Relaxed structures from a DFT study of these cases:
- off-center Pt on Zr's site in ZrSi2 (Cmcm)
- Pt on Si's site in ZrSi2 (Cmcm)

They can include metastable forms and reference structures, such as a clean host or a free molecule. Learned potentials proposed many of the starting structures, and made any amorphous part.

A periodic cell (PtSi144Zr71), relaxed in r2SCAN:
216
Lattice="-11.0661 0 10.9963 -11.0661 0 -10.9963 0 -14.8708 10.9963" pbc="T T T"
Si -12.914 -0.706 -8.298
Si -9.227 -0.766 -8.249
Si -9.229 -3.712 -6.417
Zr -11.076 -1.571 -6.426
Si -11.07 -8.204 -4.579
Zr -12.913 -5.861 -4.582
Zr -9.227 -5.861 -4.583
Si -11.07 -3.721 -4.589
Si -16.596 -0.766 -4.59
Si -12.914 -0.766 -4.59
Si -9.228 -0.772 -4.593
Si -5.55 -0.745 -4.569
Si -11.065 -6.663 -2.751
Si -12.911 -3.715 -2.752
Si -9.224 -3.714 -2.755
Zr -14.755 -1.575 -2.753
Zr -11.069 -1.577 -2.753
Si -5.541 -3.722 -2.749
Zr -7.392 -1.593 -2.743
Zr -11.071 -13.311 -0.924
Si -12.807 -11.072 -0.9
Si -14.755 -8.215 -0.902
Si -11.057 -8.191 -0.917
Si -7.38 -8.204 -0.915
Zr -16.599 -5.861 -0.917
Zr -12.911 -5.861 -0.917
Zr -9.222 -5.865 -0.917
Zr -5.534 -5.871 -0.917
Si -14.755 -3.723 -0.918
Si -11.065 -3.722 -0.918
Si -7.38 -3.733 -0.921
Si -20.285 -0.777 -0.921
Si -16.598 -0.769 -0.918
Si -12.911 -0.769 -0.918
Si -9.225 -0.777 -0.921
Si -5.511 -0.771 -0.93
Si -1.866 -0.771 -0.93
Si -7.378 -11.151 0.915
Si -11.062 -11.146 0.915
Zr -12.886 -8.961 0.941
Zr -9.218 -9.009 0.92
Si -14.755 -6.656 0.92
Si -11.057 -6.652 0.922
Si -7.377 -6.668 0.917
Si -16.601 -3.713 0.916
Si -12.908 -3.713 0.916
Si -9.215 -3.71 0.918
Si -5.54 -3.722 0.907
Zr -18.444 -1.576 0.913
Zr -14.755 -1.577 0.918
Zr -11.065 -1.576 0.913
Zr -7.385 -1.586 0.901
Zr -3.689 -1.602 0.927
Si -14.755 -10.92 1.197
Zr -11.092 -13.295 2.721
Zr -7.385 -13.299 2.742
Si -3.689 -8.207 2.75
Zr -5.533 -5.867 2.749
Zr -1.844 -5.867 2.749
Si -7.372 -3.72 2.743
Si -3.689 -3.723 2.733
Si -0.006 -3.72 2.743
Si -16.601 -0.773 2.748
Si -12.908 -0.773 2.748
Si -9.216 -0.766 2.747
Si -5.53 -0.706 2.698
Zr -14.755 -13.267 2.764
Si -9.223 -11.16 2.754
Si -16.628 -11.138 2.785
Si -12.882 -11.138 2.785
Si -18.458 -8.188 2.76
Si -14.755 -8.175 2.766
Si -11.051 -8.188 2.76
Si -7.375 -8.204 2.751
Zr -20.293 -5.859 2.751
Zr -16.604 -5.853 2.753
Zr -12.906 -5.853 2.753
Zr -9.216 -5.859 2.751
Si -18.448 -3.721 2.751
Si -14.755 -3.72 2.755
Si -11.061 -3.721 2.751
Si -12.915 -14.104 4.571
Si -9.229 -14.09 4.576
Si -7.372 -11.156 4.59
Si -14.755 -11.13 4.62
Si -11.053 -11.148 4.593
Si -3.689 -11.149 4.594
Zr -16.606 -8.998 4.597
Zr -12.903 -8.998 4.597
Zr -9.217 -9.014 4.588
Zr -5.534 -9.014 4.582
Si -18.45 -6.659 4.588
Si -11.06 -6.659 4.588
Si -7.374 -6.67 4.584
Si -3.689 -6.673 4.583
Si -14.755 -6.647 4.592
Si -16.6 -3.711 4.586
Si -12.91 -3.711 4.586
Si -9.215 -3.712 4.579
Si -5.527 -3.711 4.573
Si -1.85 -3.711 4.573
Zr -18.448 -1.578 4.578
Zr -14.755 -1.574 4.588
Zr -11.061 -1.578 4.578
Zr -7.367 -1.571 4.57
Zr -3.689 -1.565 4.558
Zr -18.443 -13.299 6.412
Zr -14.755 -13.294 6.418
Zr -11.067 -13.299 6.412
Zr -7.367 -13.313 6.421
Zr -3.689 -13.313 6.395
Si -16.6 -11.154 6.423
Si -12.909 -11.154 6.423
Si -9.217 -11.165 6.417
Si -5.529 -11.172 6.423
Si -18.449 -8.201 6.419
Si -14.755 -8.197 6.419
Si -11.06 -8.201 6.419
Si -7.373 -8.204 6.417
Si -3.689 -8.214 6.416
Zr -16.604 -5.863 6.417
Zr -12.905 -5.863 6.417
Zr -9.216 -5.861 6.413
Zr -5.53 -5.861 6.414
Si -18.447 -3.725 6.414
Si -14.755 -3.724 6.425
Si -11.062 -3.725 6.414
Si -7.374 -3.721 6.408
Si -3.689 -3.72 6.405
Si -9.216 -0.772 6.403
Si -12.894 -0.745 6.428
Si -16.597 -14.107 8.245
Si -12.912 -14.107 8.245
Si -9.213 -14.116 8.243
Zr -20.287 -9.014 8.248
Zr -9.222 -9.014 8.248
Si -18.448 -6.667 8.249
Si -14.755 -6.665 8.249
Si -11.061 -6.667 8.249
Si -7.378 -6.663 8.245
Si -3.689 -6.68 8.25
Si -12.903 -3.722 8.248
Si -9.219 -3.714 8.241
Si -5.532 -3.715 8.245
Zr -14.755 -1.601 8.217
Zr -7.374 -1.577 8.244
Si -5.418 -14.094 8.299
Si -18.446 -11.151 8.251
Si -11.063 -11.151 8.251
Si -7.374 -11.162 8.254
Si -3.689 -11.188 8.285
Si -0.003 -11.162 8.254
Si -14.755 -11.148 8.253
Zr -16.601 -9.01 8.251
Zr -12.908 -9.01 8.251
Zr -5.533 -9.018 8.252
Zr -1.845 -9.018 8.252
Zr -11.052 -1.593 8.253
Zr -18.447 -13.302 10.078
Zr -14.755 -13.299 10.082
Zr -11.063 -13.302 10.078
Zr -7.373 -13.311 10.072
Si -20.289 -11.163 10.079
Si -16.6 -11.16 10.081
Si -12.909 -11.16 10.081
Si -9.22 -11.163 10.079
Si -5.637 -11.072 10.096
Si -14.755 -8.205 10.082
Si -11.064 -8.204 10.082
Si -7.387 -8.191 10.08
Zr -12.909 -5.871 10.079
Zr -9.222 -5.865 10.08
Si -14.755 -3.734 10.075
Si -11.064 -3.733 10.076
Si -7.379 -3.722 10.079
Pt -3.689 -12.458 10.489
Si -5.376 -14.026 11.795
Si -2.002 -14.026 11.795
Si -20.304 -14.109 11.905
Si -16.599 -14.107 11.914
Si -12.91 -14.107 11.914
Si -9.206 -14.109 11.905
Si -14.755 -11.152 11.917
Si -11.066 -11.151 11.912
Si -7.382 -11.146 11.911
Zr -16.599 -9.014 11.914
Zr -12.91 -9.014 11.914
Zr -9.225 -9.009 11.916
Zr -5.557 -8.961 11.938
Si -14.755 -6.669 11.913
Si -11.066 -6.668 11.913
Si -7.386 -6.652 11.918
Si -12.904 -3.722 11.903
Si -9.228 -3.71 11.914
Zr -11.059 -1.586 11.897
Zr -11.058 -13.299 13.739
Zr -7.351 -13.295 13.717
Si -16.601 -11.161 13.746
Si -12.908 -11.161 13.746
Si -11.068 -8.204 13.747
Zr -14.755 -13.3 13.752
Si -9.221 -11.16 13.751
Si -16.607 -14.116 15.575
Si -12.902 -14.116 15.575
Si -9.214 -14.09 15.572
Si -5.528 -14.104 15.567
Si -11.071 -11.156 15.586
Si -7.39 -11.148 15.589
Zr -12.91 -9.014 15.578
Zr -9.227 -9.014 15.584
Si -11.07 -6.67 15.58
Zr -11.076 -13.313 17.417
Si -12.914 -11.172 17.419
Si -9.227 -11.165 17.413
Si -9.23 -14.116 19.239
Si -13.025 -14.094 19.296

A periodic cell (PtSi143Zr72), relaxed in r2SCAN:
216
Lattice="-11.0661 0 10.9963 -11.0661 0 -10.9963 0 -14.8708 10.9963" pbc="T T T"
Si -12.91 -0.76 -8.232
Si -9.221 -0.768 -8.247
Si -12.91 -3.716 -6.413
Si -9.222 -3.715 -6.414
Zr -11.066 -1.576 -6.412
Si -11.067 -8.219 -4.582
Zr -12.91 -5.867 -4.58
Zr -9.224 -5.863 -4.581
Si -11.067 -3.726 -4.581
Si -7.38 -3.725 -4.579
Si -16.599 -0.767 -4.581
Si -12.91 -0.768 -4.578
Si -9.222 -0.767 -4.581
Si -5.533 -0.761 -4.589
Si -11.067 -6.681 -2.749
Si -16.598 -3.716 -2.749
Si -12.91 -3.717 -2.749
Si -9.223 -3.716 -2.749
Si -5.539 -3.716 -2.749
Zr -14.753 -1.576 -2.749
Zr -11.067 -1.576 -2.749
Zr -7.379 -1.575 -2.749
Zr -11.031 -13.282 -0.871
Si -9.222 -11.158 -0.911
Si -14.754 -8.219 -0.916
Si -11.067 -8.219 -0.916
Si -7.378 -8.205 -0.915
Zr -16.597 -5.863 -0.917
Zr -12.91 -5.867 -0.919
Zr -9.224 -5.863 -0.917
Zr -5.537 -5.866 -0.914
Si -14.754 -3.726 -0.917
Si -11.067 -3.726 -0.917
Si -7.38 -3.725 -0.919
Si -3.695 -3.723 -0.918
Si -20.288 -0.761 -0.909
Si -16.599 -0.767 -0.917
Si -12.91 -0.768 -0.92
Si -9.222 -0.767 -0.917
Si -5.533 -0.761 -0.909
Si -1.844 -0.72 -0.918
Si -14.756 -11.145 0.919
Si -11.065 -11.145 0.919
Si -7.377 -11.145 0.915
Zr -12.91 -9.003 0.924
Zr -9.219 -9.003 0.921
Si -14.755 -6.673 0.914
Si -11.066 -6.673 0.914
Si -7.378 -6.667 0.917
Si -16.599 -3.715 0.915
Si -12.91 -3.716 0.915
Si -9.222 -3.715 0.915
Si -5.531 -3.715 0.917
Si -1.844 -3.713 0.916
Zr -18.442 -1.576 0.918
Zr -14.754 -1.576 0.914
Zr -11.066 -1.576 0.914
Zr -7.379 -1.576 0.918
Zr -3.686 -1.572 0.918
Zr -7.377 -13.293 2.749
Si -18.443 -8.201 2.749
Si -7.377 -8.201 2.749
Si -3.689 -8.202 2.746
Zr -16.599 -5.861 2.747
Zr -12.91 -5.863 2.744
Zr -9.222 -5.861 2.747
Si -18.443 -3.725 2.749
Si -7.377 -3.725 2.749
Si -3.687 -3.723 2.747
Si -16.6 -0.768 2.748
Si -12.91 -0.76 2.734
Si -9.221 -0.768 2.748
Si -5.534 -0.768 2.75
Zr -14.756 -13.292 2.76
Zr -11.065 -13.292 2.76
Si -16.6 -11.152 2.753
Si -12.91 -11.154 2.753
Si -9.221 -11.152 2.753
Si -14.755 -8.202 2.752
Si -11.066 -8.202 2.752
Zr -20.288 -5.861 2.751
Zr -5.533 -5.861 2.751
Zr -1.844 -5.863 2.754
Si -14.753 -3.723 2.751
Si -11.068 -3.723 2.751
Si -12.91 -14.103 4.593
Si -9.22 -14.104 4.585
Si -18.443 -11.145 4.583
Si -14.754 -11.144 4.584
Si -11.067 -11.144 4.584
Si -7.377 -11.145 4.583
Si -3.69 -11.145 4.579
Zr -16.599 -9.006 4.585
Zr -12.91 -9.006 4.587
Zr -9.222 -9.006 4.585
Zr -5.536 -9.003 4.577
Si -18.444 -6.667 4.581
Si -14.755 -6.662 4.581
Si -11.066 -6.662 4.581
Si -7.377 -6.667 4.581
Si -3.689 -6.673 4.584
Si -16.597 -3.715 4.581
Si -12.91 -3.713 4.582
Si -9.224 -3.715 4.581
Si -5.532 -3.715 4.583
Zr -18.445 -1.576 4.58
Zr -14.752 -1.572 4.58
Zr -11.069 -1.572 4.58
Zr -7.376 -1.576 4.58
Zr -3.688 -1.576 4.584
Zr -18.444 -13.297 6.417
Zr -14.756 -13.295 6.416
Zr -11.065 -13.295 6.416
Zr -7.377 -13.297 6.417
Zr -3.724 -13.282 6.369
Si -16.601 -11.155 6.416
Si -12.91 -11.155 6.417
Si -9.22 -11.155 6.416
Si -5.532 -11.158 6.409
Si -18.444 -8.205 6.414
Si -14.755 -8.195 6.416
Si -11.066 -8.195 6.416
Si -7.377 -8.205 6.414
Si -3.688 -8.219 6.414
Zr -16.603 -5.866 6.412
Zr -12.91 -5.861 6.412
Zr -9.218 -5.866 6.412
Zr -5.53 -5.863 6.415
Si -14.761 -3.723 6.416
Si -11.06 -3.723 6.416
Si -7.375 -3.725 6.417
Si -3.687 -3.726 6.415
Si -9.221 -0.761 6.408
Si -12.91 -0.72 6.416
Si -16.599 -14.108 8.247
Si -12.91 -14.104 8.247
Si -9.222 -14.108 8.247
Si -5.512 -14.107 8.247
Si -3.679 -11.177 8.247
Si -18.443 -11.146 8.247
Si -14.754 -11.145 8.247
Si -11.067 -11.145 8.247
Si -7.377 -11.146 8.247
Zr -20.283 -9.008 8.247
Zr -16.597 -9.007 8.247
Zr -12.91 -9.006 8.247
Zr -9.224 -9.007 8.247
Zr -5.538 -9.008 8.247
Zr -1.844 -9.02 8.247
Si -18.447 -6.67 8.247
Si -14.756 -6.657 8.247
Si -11.065 -6.657 8.247
Si -7.374 -6.67 8.247
Si -3.688 -6.681 8.247
Si -12.91 -3.705 8.247
Si -9.216 -3.716 8.247
Zr -14.793 -1.616 8.247
Zr -11.028 -1.616 8.247
Zr -7.376 -1.575 8.247
Zr -18.444 -13.297 10.077
Zr -14.756 -13.295 10.078
Zr -11.065 -13.295 10.078
Zr -7.377 -13.297 10.077
Zr -3.724 -13.282 10.125
Si -16.601 -11.155 10.078
Si -12.91 -11.155 10.078
Si -9.22 -11.155 10.078
Si -5.532 -11.158 10.086
Si -1.844 -11.175 10.08
Si -14.755 -8.195 10.079
Si -11.066 -8.195 10.079
Si -7.377 -8.205 10.081
Zr -12.91 -5.861 10.083
Zr -9.218 -5.866 10.083
Si -11.06 -3.723 10.078
Si -7.375 -3.725 10.078
Si -20.279 -14.096 11.924
Si -16.601 -14.104 11.909
Si -12.91 -14.103 11.901
Si -9.22 -14.104 11.909
Si -5.542 -14.096 11.924
Si -1.844 -14.119 11.929
Si -14.754 -11.144 11.91
Si -11.067 -11.144 11.91
Si -7.377 -11.145 11.911
Zr -16.599 -9.006 11.91
Zr -12.91 -9.006 11.908
Zr -9.222 -9.006 11.91
Zr -5.536 -9.003 11.917
Si -14.755 -6.662 11.914
Si -11.066 -6.662 11.914
Si -7.377 -6.667 11.913
Si -9.224 -3.715 11.913
Zr -11.069 -1.572 11.915
Zr -14.756 -13.292 13.734
Zr -11.065 -13.292 13.734
Zr -7.377 -13.293 13.745
Si -16.6 -11.152 13.742
Si -12.91 -11.154 13.741
Si -9.221 -11.152 13.742
Si -11.066 -8.202 13.742
Si -11.068 -3.723 13.743
Si -16.608 -14.096 15.566
Si -12.91 -14.119 15.562
Si -9.213 -14.096 15.566
Si -5.535 -14.104 15.582
Si -11.065 -11.145 15.575
Zr -12.91 -9.003 15.571
Zr -9.219 -9.003 15.574
Si -11.066 -6.673 15.58
Zr -11.031 -13.282 17.365
Si -12.91 -11.175 17.411
Si -9.222 -11.158 17.405
Pt -12.91 -14.147 19.244
Si -9.243 -14.107 19.244
Si -11.076 -11.177 19.244

A periodic cell (PtSi143Zr72), relaxed in r2SCAN:
216
Lattice="-11.0661 0 10.9963 -11.0661 0 -10.9963 0 -14.8708 10.9963" pbc="T T T"
Si -12.91 -0.741 -8.266
Si -9.218 -0.768 -8.246
Si -12.91 -3.715 -6.413
Si -9.223 -3.712 -6.415
Zr -11.069 -1.573 -6.42
Si -11.059 -8.202 -4.592
Zr -12.91 -5.861 -4.581
Zr -9.222 -5.861 -4.581
Si -11.067 -3.723 -4.585
Si -16.597 -0.77 -4.584
Si -12.91 -0.768 -4.584
Si -9.224 -0.77 -4.584
Si -5.537 -0.768 -4.583
Zr -14.752 -1.579 -2.75
Zr -11.068 -1.579 -2.75
Si -11.118 -11.145 -2.694
Si -11.062 -6.694 -2.74
Si -16.596 -3.717 -2.748
Si -12.91 -3.722 -2.747
Si -9.225 -3.717 -2.748
Si -5.533 -3.711 -2.75
Zr -7.383 -1.578 -2.749
Zr -11.01 -13.338 -0.916
Si -14.732 -8.282 -0.916
Si -11.089 -8.282 -0.916
Si -7.378 -8.204 -0.916
Zr -16.603 -5.861 -0.916
Zr -12.91 -5.873 -0.916
Zr -9.218 -5.861 -0.916
Zr -5.531 -5.859 -0.916
Si -14.753 -3.728 -0.916
Si -11.068 -3.728 -0.916
Si -7.381 -3.725 -0.916
Si -3.689 -3.716 -0.916
Si -20.28 -0.765 -0.916
Si -16.595 -0.771 -0.916
Si -12.91 -0.771 -0.916
Si -9.226 -0.771 -0.916
Si -5.54 -0.765 -0.916
Si -1.844 -0.722 -0.916
Si -14.703 -11.145 0.861
Si -11.118 -11.145 0.861
Si -7.379 -11.148 0.916
Zr -9.211 -9.006 0.922
Si -14.758 -6.694 0.907
Si -11.062 -6.694 0.907
Si -7.378 -6.669 0.917
Si -20.288 -3.711 0.917
Si -16.596 -3.717 0.915
Si -12.91 -3.722 0.914
Si -9.225 -3.717 0.915
Si -5.533 -3.711 0.917
Si -1.844 -3.707 0.916
Zr -18.438 -1.578 0.916
Zr -14.752 -1.579 0.918
Zr -11.068 -1.579 0.918
Zr -7.383 -1.578 0.916
Zr -3.69 -1.571 0.915
Zr -12.91 -8.962 0.973
Si -12.91 -11.152 2.749
Si -9.238 -11.156 2.731
Si -3.69 -8.199 2.747
Zr -20.288 -5.86 2.748
Zr -16.599 -5.861 2.748
Zr -12.91 -5.861 2.749
Zr -9.222 -5.861 2.748
Zr -5.532 -5.86 2.748
Zr -1.844 -5.858 2.747
Si -18.443 -3.725 2.748
Si -7.377 -3.725 2.748
Si -3.689 -3.717 2.743
Si -5.537 -0.768 2.75
Zr -14.762 -13.297 2.758
Zr -11.059 -13.297 2.758
Zr -7.372 -13.297 2.751
Si -5.533 -11.157 2.75
Si -18.444 -8.203 2.75
Si -14.762 -8.202 2.76
Si -11.059 -8.202 2.76
Si -7.377 -8.203 2.75
Si -14.753 -3.723 2.752
Si -11.067 -3.723 2.752
Si -16.597 -0.77 2.751
Si -12.91 -0.768 2.751
Si -9.224 -0.77 2.751
Si -12.91 -14.102 4.58
Si -9.221 -14.104 4.583
Si -18.443 -11.148 4.582
Si -14.754 -11.147 4.581
Si -11.067 -11.147 4.581
Si -7.377 -11.148 4.582
Si -3.688 -11.147 4.583
Zr -16.602 -9.006 4.586
Zr -12.91 -9.004 4.591
Zr -9.219 -9.006 4.586
Zr -5.536 -9.006 4.578
Si -18.443 -6.664 4.582
Si -14.755 -6.661 4.585
Si -11.065 -6.661 4.585
Si -7.377 -6.664 4.582
Si -3.689 -6.661 4.579
Si -16.597 -3.712 4.582
Si -12.91 -3.715 4.58
Si -9.223 -3.712 4.582
Si -5.531 -3.712 4.581
Zr -18.443 -1.579 4.582
Zr -14.751 -1.573 4.587
Zr -11.069 -1.573 4.587
Zr -7.377 -1.579 4.582
Zr -3.685 -1.573 4.577
Zr -18.438 -13.297 6.413
Zr -14.755 -13.296 6.415
Zr -11.066 -13.296 6.415
Zr -7.383 -13.297 6.413
Zr -3.696 -13.297 6.406
Si -16.599 -11.157 6.413
Si -12.91 -11.157 6.417
Si -9.222 -11.157 6.413
Si -5.517 -11.156 6.433
Si -1.844 -11.152 6.414
Si -18.443 -8.203 6.413
Si -14.756 -8.199 6.416
Si -11.065 -8.199 6.416
Si -7.378 -8.203 6.413
Si -3.696 -8.202 6.404
Zr -16.598 -5.86 6.416
Zr -12.91 -5.858 6.417
Zr -9.222 -5.86 6.416
Zr -5.533 -5.861 6.416
Si -18.443 -3.725 6.415
Si -14.755 -3.717 6.421
Si -11.066 -3.717 6.421
Si -7.377 -3.725 6.415
Si -3.687 -3.723 6.412
Si -9.218 -0.768 6.414
Si -12.91 -0.741 6.433
Si -16.595 -14.108 8.246
Si -12.91 -14.107 8.247
Si -9.226 -14.108 8.246
Si -5.546 -14.105 8.243
Si -18.445 -11.148 8.248
Si -14.754 -11.148 8.249
Si -11.067 -11.148 8.249
Si -7.376 -11.148 8.248
Zr -20.277 -9.006 8.242
Zr -16.597 -9.008 8.247
Zr -12.91 -9.007 8.248
Zr -9.224 -9.008 8.247
Zr -5.544 -9.006 8.242
Zr -1.844 -8.962 8.191
Si -18.444 -6.669 8.247
Si -14.754 -6.664 8.249
Si -11.067 -6.664 8.249
Si -7.377 -6.669 8.247
Si -12.91 -3.707 8.248
Si -9.222 -3.711 8.247
Zr -14.756 -1.571 8.248
Zr -11.065 -1.571 8.248
Zr -7.372 -1.578 8.247
Si -3.637 -11.145 8.302
Si -3.692 -6.694 8.257
Zr -18.43 -13.3 10.08
Zr -14.753 -13.298 10.08
Zr -11.068 -13.298 10.08
Zr -7.391 -13.3 10.08
Zr -3.744 -13.338 10.08
Si -20.285 -11.166 10.08
Si -16.596 -11.158 10.08
Si -12.91 -11.157 10.08
Si -9.225 -11.158 10.08
Si -5.536 -11.166 10.08
Pt -1.844 -11.17 10.08
Si -14.754 -8.199 10.08
Si -11.067 -8.199 10.08
Si -7.377 -8.204 10.08
Zr -12.91 -5.856 10.08
Zr -9.223 -5.859 10.08
Si -11.066 -3.716 10.08
Si -7.373 -3.725 10.08
Si -20.275 -14.105 11.917
Si -16.595 -14.108 11.914
Si -12.91 -14.107 11.913
Si -9.226 -14.108 11.914
Si -5.546 -14.105 11.917
Si -1.844 -14.023 11.899
Si -14.754 -11.148 11.911
Si -11.067 -11.148 11.911
Si -7.376 -11.148 11.912
Zr -16.597 -9.008 11.913
Zr -12.91 -9.007 11.912
Zr -9.224 -9.008 11.913
Zr -5.544 -9.006 11.918
Si -14.754 -6.664 11.911
Si -11.067 -6.664 11.911
Si -7.377 -6.669 11.913
Zr -11.065 -1.571 11.912
Zr -14.755 -13.296 13.744
Zr -11.066 -13.296 13.744
Zr -7.383 -13.297 13.747
Si -12.91 -11.157 13.743
Si -9.222 -11.157 13.747
Si -5.517 -11.156 13.727
Si -11.065 -8.199 13.744
Si -11.066 -3.717 13.739
Si -16.6 -14.104 15.577
Si -12.91 -14.102 15.58
Si -9.221 -14.104 15.577
Si -5.534 -14.104 15.579
Si -11.067 -11.147 15.579
Zr -12.91 -9.004 15.569
Zr -9.219 -9.006 15.574
Si -11.065 -6.661 15.575
Zr -11.059 -13.297 17.402
Si -9.238 -11.156 17.429
Si -9.209 -14.105 19.239
Si -12.91 -14.023 19.257
